Relaxed structures from a DFT study of self-trapped holes (a peroxide at charge +2) in amorphous In-Zn oxide (In:Zn = 1:3)

They can include metastable forms and reference structures, such as a clean host or a free molecule. Learned potentials proposed many of the starting structures, and made any amorphous part.

A periodic cell (In18O81Zn54, charge +2), relaxed in r2SCAN:
153
Lattice="12.3602 0 0 0 12.3602 0 0 0 12.3602" pbc="T T T"
O 11.158 9.973 0.094
O 4.976 6.956 0.388
O 1.116 7.994 0.423
Zn 3.569 1.525 0.534
Zn 0.714 9.962 0.497
O 2.853 4.865 0.736
O 6.774 4.279 0.838
O 11.455 3.257 0.916
In 1.165 3.579 0.881
O 3.942 11.872 0.917
O 6.538 0.838 1.002
Zn 8.758 3.91 1.019
Zn 11.617 7.075 0.996
O 1.57 1.42 1.053
Zn 2.052 6.515 1.335
Zn 4.013 8.577 1.311
Zn 8.409 0.259 1.432
O 9.607 5.583 1.443
O 8.82 8.545 1.464
O 10.344 12.229 1.518
Zn 6.28 2.622 1.793
Zn 5.955 5.842 1.751
Zn 10.818 1.702 1.879
O 0.31 5.599 1.915
Zn 10.375 9.829 1.872
Zn 2.247 12.012 1.879
O 8.86 2.24 2.04
O 4.385 2.282 2.006
O 1.171 10.505 2.31
Zn 3.636 3.962 2.423
Zn 11.009 4.594 2.352
In 7.042 9.086 2.378
In 5.475 11.94 2.378
O 7.505 11.179 2.473
Zn 8.968 6.863 2.647
O 11.494 8.215 2.571
O 5.063 9.727 2.556
O 2.869 7.678 2.674
O 6.986 7.033 2.921
Zn 1.092 8.607 2.875
O 1.797 3.606 2.951
O 4.79 5.188 3.307
O 11.781 1.664 3.623
Zn 1.389 1.875 3.63
O 2.417 0.267 3.716
Zn 1.192 5.287 3.729
O 6.577 2.424 3.826
O 10.222 10.484 3.758
O 10.134 3.995 4.015
Zn 11.073 12.231 4.005
In 8.556 2.764 4.083
Zn 3.95 6.724 4.168
Zn 8.383 10.826 4.239
Zn 1.517 10.919 4.371
O 5.272 12.075 4.521
Zn 5.624 4.016 4.645
O 9.449 7.11 4.551
In 10.917 8.643 4.61
O 7.199 9.331 4.606
O 9.358 0.853 4.843
O 0.585 9.06 4.781
In 5.137 9.871 4.923
Zn 3.62 0.93 5.028
Zn 11.756 3.036 5.067
O 12.212 4.931 5.074
O 2.243 6.25 5.083
In 7.223 7.204 5.148
O 7.162 5.069 5.218
Zn 10.373 5.537 5.191
O 3.047 9.874 5.181
O 8.194 0.04 5.332
O 5.116 7.692 5.447
O 0.115 11.926 5.395
Zn 2.092 8.135 5.568
In 6.345 1.235 5.685
O 1.638 2.56 5.682
O 4.587 2.602 5.681
O 7.964 2.57 6.452
Zn 0.8 5.798 6.482
O 10.217 9.306 6.538
Zn 11.64 10.668 6.605
O 2.889 0.157 6.706
In 0.864 0.971 6.778
Zn 9.585 1.467 6.861
O 11.406 2.356 6.939
In 3.053 3.583 6.896
O 12.061 7.256 7.015
In 8.039 4.745 7.061
O 10.072 5.17 7.114
O 7.963 7.014 7.219
O 5.087 9.991 7.173
In 2.994 10.43 7.246
O 4.107 5.309 7.44
Zn 10.118 7.362 7.351
Zn 4.817 7.964 7.407
O 10.306 12.004 7.373
O 2.721 8.088 7.546
O 0.891 10.32 7.634
Zn 9.156 10.481 7.654
O 5.971 0.638 7.752
Zn 11.422 4.027 7.972
O 1.331 4.688 8.001
Zn 0.721 8.382 8.083
Zn 4.012 0.644 8.239
Zn 2.763 6.287 8.421
Zn 6.088 11.093 8.439
Zn 7.188 2.105 8.508
O 3.394 2.449 8.664
O 6.999 4.157 8.723
Zn 5.419 5.348 8.813
O 7.745 10.055 8.784
O 0.673 0.773 8.913
O 9.115 1.653 8.948
In 10.889 0.554 9.175
O 5.555 7.364 9.163
In 7.682 7.827 9.193
O 9.858 7.828 9.245
O 3.12 11.334 9.204
In 0.964 11.027 9.619
Zn 1.966 1.949 9.949
O 11.356 4.608 9.856
O 11.15 10.959 9.948
Zn 1.002 4.852 10.016
O 0.737 8.848 9.972
Zn 4.652 2.685 10.21
Zn 10.079 5.985 10.253
O 2.419 6.225 10.35
O 6.579 2.135 10.481
O 5.755 11.361 10.474
O 5.052 4.541 10.6
In 11.069 8.915 10.609
O 8.146 6.146 10.703
Zn 7.599 10.544 10.781
Zn 8.675 1.584 10.868
O 3.574 1.235 11.021
In 7.165 4.29 10.988
O 1.056 3.221 11.098
Zn 2.118 8.034 11.095
Zn 5.391 8.099 11.142
O 11.195 1.177 11.199
O 7.286 8.697 11.212
In 3.73 11.235 11.238
Zn 11.074 3.237 11.302
Zn 6.291 0.52 11.518
O 9.046 3.352 11.498
O 8.494 12.102 11.523
O 1.468 11.39 11.644
Zn 3.896 5.615 11.665
O 10.62 7.2 11.737
O 3.733 9.117 11.679
Zn 10.431 11.721 11.946
Zn 0.514 0.748 12.011
Zn 8.647 7.477 12.175

A periodic cell (In18O81Zn54, charge +2), relaxed in HSE06:
153
Lattice="12.3602 0 0 0 12.3602 0 0 0 12.3602" pbc="T T T"
O 11.15 9.983 0.075
O 4.968 6.952 0.384
O 1.111 7.999 0.421
Zn 3.568 1.51 0.534
Zn 0.705 9.966 0.496
O 2.825 4.863 0.726
O 6.789 4.282 0.834
O 11.47 3.244 0.924
In 1.166 3.567 0.88
O 3.938 11.864 0.921
O 6.524 0.825 1.002
O 1.574 1.423 1.038
Zn 8.766 3.92 1.012
Zn 11.611 7.084 1.005
Zn 2.028 6.512 1.339
Zn 4.005 8.569 1.312
Zn 8.399 0.26 1.422
O 9.624 5.581 1.469
O 8.804 8.556 1.47
O 10.326 12.226 1.494
Zn 6.281 2.618 1.785
Zn 5.952 5.843 1.752
Zn 10.814 1.69 1.894
O 0.301 5.613 1.937
Zn 10.362 9.856 1.862
Zn 2.244 12.025 1.892
O 8.859 2.243 2.035
O 4.39 2.313 1.977
O 1.171 10.514 2.308
Zn 3.62 3.971 2.409
Zn 11.019 4.583 2.361
In 7.037 9.078 2.393
In 5.48 11.913 2.363
O 7.496 11.165 2.454
Zn 8.97 6.875 2.648
O 11.479 8.248 2.565
O 5.07 9.719 2.553
O 2.853 7.676 2.67
O 1.783 3.61 2.948
O 6.99 7.036 2.924
Zn 1.084 8.621 2.877
O 4.779 5.188 3.302
O 11.775 1.663 3.641
O 2.403 0.281 3.725
Zn 1.384 1.894 3.664
O 6.589 2.436 3.832
Zn 1.182 5.282 3.752
O 10.211 10.507 3.768
O 10.12 3.983 4.026
In 8.557 2.754 4.064
Zn 11.074 12.239 4.061
Zn 3.935 6.718 4.172
Zn 8.363 10.836 4.222
Zn 1.517 10.922 4.379
O 5.28 12.072 4.5
Zn 5.626 4.023 4.636
O 9.458 7.123 4.556
In 10.902 8.667 4.589
O 7.187 9.339 4.604
O 0.564 9.06 4.787
O 9.324 0.859 4.851
In 5.125 9.869 4.92
Zn 3.629 0.907 5.033
Zn 11.733 3.037 5.085
O 12.192 4.924 5.084
O 2.231 6.256 5.092
In 7.219 7.217 5.145
O 7.149 5.093 5.218
Zn 10.353 5.531 5.191
O 3.041 9.872 5.189
O 8.185 0.062 5.302
O 5.12 7.704 5.431
O 0.125 11.934 5.428
Zn 2.066 8.133 5.584
In 6.341 1.244 5.679
O 1.654 2.567 5.717
O 4.594 2.594 5.675
O 7.939 2.567 6.468
Zn 0.778 5.749 6.512
O 10.24 9.292 6.531
Zn 11.658 10.658 6.627
O 2.894 0.142 6.71
In 0.889 0.979 6.786
Zn 9.567 1.448 6.862
O 11.388 2.344 6.943
In 3.097 3.587 6.911
In 7.989 4.767 7.05
O 10.013 5.166 7.107
O 12.073 7.218 7.079
O 7.941 7.03 7.217
O 5.079 9.995 7.16
In 2.997 10.422 7.249
O 4.181 5.303 7.424
Zn 10.131 7.367 7.364
Zn 4.824 7.967 7.396
O 10.293 11.989 7.38
O 2.735 8.086 7.55
O 0.909 10.303 7.647
O 5.981 0.633 7.738
Zn 9.169 10.446 7.653
Zn 11.204 3.942 8.026
O 1.47 4.722 8.005
Zn 0.749 8.365 8.104
Zn 4.022 0.633 8.235
Zn 2.813 6.271 8.409
Zn 6.094 11.09 8.422
Zn 7.211 2.116 8.491
O 3.421 2.44 8.662
O 7.021 4.167 8.735
Zn 5.443 5.361 8.838
O 7.741 10.047 8.771
O 0.679 0.765 8.902
O 9.175 1.692 8.938
In 10.905 0.533 9.165
O 5.567 7.376 9.164
In 7.683 7.827 9.193
O 3.121 11.323 9.207
O 9.85 7.844 9.255
In 0.975 11.019 9.618
O 11.346 4.601 9.845
Zn 1.99 1.951 9.941
O 11.165 10.948 9.926
Zn 1.015 4.83 9.967
O 0.737 8.854 9.987
Zn 4.679 2.682 10.205
Zn 10.077 5.995 10.272
O 2.435 6.226 10.348
O 6.609 2.133 10.466
O 5.745 11.363 10.47
O 5.074 4.534 10.613
In 11.082 8.915 10.608
O 8.143 6.148 10.701
Zn 8.688 1.601 10.843
Zn 7.584 10.548 10.756
O 3.598 1.234 11.016
In 7.178 4.294 10.992
O 1.055 3.216 11.088
Zn 2.122 8.025 11.097
Zn 5.392 8.102 11.143
O 11.203 1.163 11.181
O 7.289 8.702 11.2
In 3.732 11.232 11.237
Zn 11.089 3.223 11.309
Zn 6.303 0.522 11.506
O 9.057 3.365 11.494
O 8.483 12.115 11.493
O 1.472 11.389 11.632
Zn 3.889 5.601 11.662
O 10.614 7.217 11.739
O 3.737 9.126 11.68
Zn 10.413 11.725 11.928
Zn 0.523 0.741 12
Zn 8.645 7.509 12.162

A periodic cell (In18O81Zn54, charge +1, net moment 1 μB), relaxed in r2SCAN:
153
Lattice="12.3602 0 0 0 12.3602 0 0 0 12.3602" pbc="T T T"
O 11.167 9.959 0.092
O 4.987 6.954 0.371
O 1.12 7.99 0.431
Zn 3.586 1.533 0.509
Zn 0.723 9.956 0.502
O 2.872 4.875 0.74
O 11.481 3.267 0.944
In 1.185 3.599 0.881
O 6.809 4.299 0.866
O 3.924 11.895 0.93
O 6.561 0.832 0.959
O 1.591 1.443 1.015
Zn 8.8 3.966 1.046
Zn 11.597 7.054 1.01
Zn 4.061 8.577 1.327
Zn 8.427 0.286 1.439
Zn 2.063 6.524 1.352
O 10.349 12.229 1.45
O 9.694 5.603 1.491
O 8.835 8.592 1.451
Zn 6.322 2.616 1.781
Zn 5.968 5.874 1.756
Zn 10.857 1.682 1.855
O 0.332 5.602 1.942
Zn 10.393 9.873 1.875
Zn 2.226 12.048 1.9
O 8.886 2.243 1.976
O 4.42 2.285 1.98
O 1.166 10.519 2.319
Zn 3.668 3.966 2.4
Zn 11.05 4.575 2.427
In 5.471 11.981 2.369
In 7.124 9.182 2.45
O 5.115 9.761 2.531
Zn 8.976 6.896 2.63
O 11.493 8.231 2.562
O 7.522 11.297 2.578
O 2.892 7.687 2.682
O 7.005 7.082 2.897
Zn 1.096 8.608 2.876
O 1.833 3.62 2.958
O 4.816 5.18 3.303
O 11.829 1.673 3.605
O 2.38 0.284 3.744
Zn 1.423 1.935 3.711
O 10.194 10.505 3.748
O 6.599 2.331 3.828
Zn 1.216 5.29 3.769
In 8.599 2.595 4.047
O 10.094 3.945 4.035
Zn 11.11 12.244 4.024
Zn 3.956 6.697 4.193
Zn 1.505 10.901 4.393
Zn 8.396 11.133 4.363
O 9.455 7.09 4.549
O 5.222 12.083 4.501
O 9.387 0.702 4.617
Zn 5.649 3.942 4.606
In 10.888 8.671 4.591
O 7.248 9.376 4.609
O 0.577 9.029 4.782
In 5.163 9.891 4.927
Zn 3.621 0.921 5.047
Zn 11.692 3.033 5.106
O 12.174 4.928 5.051
O 2.26 6.214 5.12
In 7.231 7.241 5.116
O 7.105 5.097 5.177
Zn 10.313 5.493 5.221
O 3.047 9.859 5.171
O 5.128 7.715 5.429
O 0.094 11.887 5.433
Zn 2.077 8.095 5.571
O 1.641 2.592 5.721
O 4.606 2.578 5.681
In 6.353 1.117 5.757
O 7.798 11.867 6.072
O 7.953 2.461 6.448
O 10.151 9.319 6.498
Zn 9.519 1.169 6.577
Zn 0.646 5.679 6.578
O 2.873 0.149 6.72
Zn 11.583 10.649 6.686
In 0.853 0.981 6.777
O 11.311 2.211 6.865
In 3.122 3.635 6.887
In 7.937 4.762 6.999
O 12.008 7.231 7.049
O 9.974 5.036 7.109
O 7.973 7.039 7.194
O 5.072 9.997 7.164
In 2.979 10.414 7.236
Zn 10.076 7.425 7.334
Zn 8.823 10.58 7.255
O 4.24 5.36 7.401
Zn 4.831 7.96 7.391
O 2.723 8.105 7.542
O 10.266 11.95 7.451
O 0.873 10.3 7.646
O 5.912 0.699 7.867
O 1.556 4.786 7.993
Zn 0.723 8.351 8.081
Zn 10.662 3.563 8.188
Zn 3.962 0.648 8.281
Zn 2.842 6.303 8.405
Zn 6.077 11.126 8.406
Zn 7.276 2.144 8.479
O 3.4 2.486 8.663
O 7.029 4.177 8.728
O 7.717 10.049 8.724
O 0.691 0.787 8.917
Zn 5.452 5.376 8.852
O 9.345 2.001 8.951
In 10.898 0.563 9.156
O 5.568 7.392 9.17
O 9.86 7.816 9.249
In 7.689 7.867 9.17
O 3.119 11.316 9.211
In 0.983 11.025 9.626
O 11.286 4.55 9.807
Zn 0.951 4.82 9.874
Zn 1.976 1.993 9.951
O 0.744 8.84 9.973
O 11.2 10.995 10.002
Zn 4.711 2.674 10.165
Zn 10.072 5.985 10.248
O 2.427 6.226 10.34
O 6.66 2.156 10.454
O 5.757 11.363 10.476
O 5.076 4.533 10.617
In 11.075 8.919 10.596
O 8.135 6.18 10.714
Zn 7.631 10.577 10.68
Zn 8.755 1.67 10.855
O 3.6 1.249 10.994
In 7.184 4.318 11.015
O 1.05 3.272 11.084
Zn 2.125 8.018 11.101
Zn 5.411 8.126 11.147
O 11.212 1.208 11.191
O 7.306 8.746 11.19
In 3.747 11.237 11.25
Zn 11.117 3.26 11.331
O 8.534 12.157 11.381
Zn 6.36 0.526 11.465
O 9.078 3.425 11.529
Zn 3.881 5.626 11.638
O 10.62 7.2 11.732
O 3.743 9.123 11.691
O 1.486 11.389 11.656
Zn 10.447 11.712 11.896
Zn 0.525 0.743 11.991
Zn 8.648 7.548 12.148

A periodic cell (In18O81Zn54, charge +1, net moment 1 μB), relaxed in HSE06:
153
Lattice="12.3602 0 0 0 12.3602 0 0 0 12.3602" pbc="T T T"
O 11.162 9.966 0.076
O 4.986 6.954 0.366
O 1.121 7.991 0.423
Zn 3.589 1.519 0.517
Zn 0.715 9.956 0.497
O 2.852 4.871 0.73
O 11.491 3.254 0.946
In 1.184 3.588 0.884
O 6.819 4.298 0.857
O 3.932 11.883 0.928
O 6.548 0.821 0.96
O 1.598 1.442 1.011
Zn 8.802 3.963 1.036
Zn 11.593 7.052 1.016
Zn 4.048 8.569 1.322
Zn 8.418 0.273 1.411
Zn 2.042 6.516 1.35
O 10.334 12.222 1.432
O 9.697 5.594 1.511
O 8.814 8.587 1.458
Zn 6.327 2.611 1.781
Zn 5.968 5.869 1.757
Zn 10.859 1.664 1.862
O 0.324 5.602 1.947
Zn 10.383 9.875 1.864
Zn 2.236 12.049 1.905
O 8.885 2.231 1.968
O 4.432 2.307 1.963
O 1.18 10.516 2.308
Zn 3.656 3.968 2.394
Zn 11.05 4.56 2.431
In 5.479 11.952 2.358
In 7.106 9.155 2.455
O 5.115 9.748 2.529
O 7.512 11.264 2.54
Zn 8.981 6.897 2.641
O 11.485 8.241 2.559
O 2.88 7.679 2.674
O 1.826 3.618 2.949
O 7.009 7.074 2.91
Zn 1.091 8.616 2.872
O 4.811 5.176 3.3
O 11.807 1.675 3.614
O 2.38 0.29 3.742
Zn 1.398 1.931 3.707
O 10.201 10.507 3.745
O 6.624 2.358 3.845
Zn 1.208 5.274 3.777
In 8.624 2.544 4.024
O 10.066 3.935 4.041
Zn 11.08 12.256 4.087
Zn 3.95 6.691 4.191
Zn 8.394 11.084 4.307
Zn 1.499 10.913 4.39
O 5.244 12.085 4.487
Zn 5.665 3.962 4.61
O 9.465 7.104 4.561
In 10.888 8.683 4.577
O 7.22 9.371 4.606
O 9.32 0.688 4.72
O 0.566 9.037 4.779
In 5.145 9.888 4.919
Zn 3.62 0.916 5.045
O 12.158 4.919 5.047
Zn 11.672 3.031 5.102
O 2.247 6.229 5.114
In 7.227 7.252 5.127
O 7.084 5.133 5.225
Zn 10.296 5.484 5.223
O 3.043 9.866 5.175
O 5.124 7.722 5.424
O 0.107 11.907 5.456
Zn 2.065 8.106 5.572
In 6.342 1.155 5.743
O 1.674 2.584 5.731
O 4.613 2.579 5.678
O 7.81 11.872 6.023
O 7.917 2.463 6.499
O 10.177 9.331 6.487
Zn 9.543 1.242 6.647
Zn 0.644 5.675 6.567
O 2.873 0.143 6.719
Zn 11.602 10.662 6.694
In 0.869 0.995 6.779
O 11.34 2.231 6.878
In 3.132 3.622 6.898
In 7.934 4.782 7.017
O 9.959 5.026 7.109
O 12.016 7.221 7.075
O 7.982 7.058 7.2
O 5.058 10.006 7.152
In 2.976 10.421 7.232
Zn 10.088 7.455 7.344
Zn 8.877 10.578 7.293
O 4.237 5.333 7.416
Zn 4.823 7.977 7.386
O 2.725 8.1 7.542
O 10.271 11.967 7.461
O 0.888 10.294 7.655
O 5.912 0.677 7.835
O 1.555 4.776 7.987
Zn 0.737 8.351 8.088
Zn 10.679 3.584 8.2
Zn 3.968 0.643 8.268
Zn 2.839 6.288 8.395
Zn 6.059 11.116 8.414
Zn 7.258 2.158 8.465
O 3.418 2.479 8.662
O 7.036 4.198 8.738
O 7.71 10.055 8.707
O 0.705 0.78 8.909
O 9.386 1.99 8.937
Zn 5.458 5.389 8.861
In 10.93 0.556 9.162
O 5.58 7.402 9.159
In 7.695 7.872 9.169
O 3.123 11.307 9.211
O 9.859 7.843 9.261
In 0.994 11.019 9.624
O 11.293 4.56 9.825
Zn 1.997 1.993 9.947
Zn 0.96 4.816 9.876
O 0.743 8.845 9.979
O 11.217 10.99 9.988
Zn 4.721 2.682 10.169
Zn 10.075 5.998 10.26
O 2.436 6.227 10.336
O 6.674 2.153 10.434
O 5.748 11.364 10.479
O 5.093 4.533 10.624
In 11.09 8.921 10.599
O 8.135 6.182 10.708
Zn 7.62 10.582 10.664
Zn 8.757 1.676 10.819
O 3.623 1.249 10.995
In 7.193 4.325 11.012
O 1.062 3.261 11.084
Zn 2.128 8.017 11.097
Zn 5.416 8.127 11.144
O 11.225 1.198 11.185
O 7.311 8.749 11.173
In 3.747 11.235 11.247
Zn 11.12 3.252 11.336
O 8.523 12.164 11.367
Zn 6.362 0.532 11.459
O 9.074 3.425 11.519
Zn 3.881 5.612 11.642
O 1.493 11.388 11.642
O 10.616 7.217 11.735
O 3.749 9.129 11.684
Zn 10.436 11.716 11.882
Zn 0.539 0.739 11.987
Zn 8.65 7.565 12.139
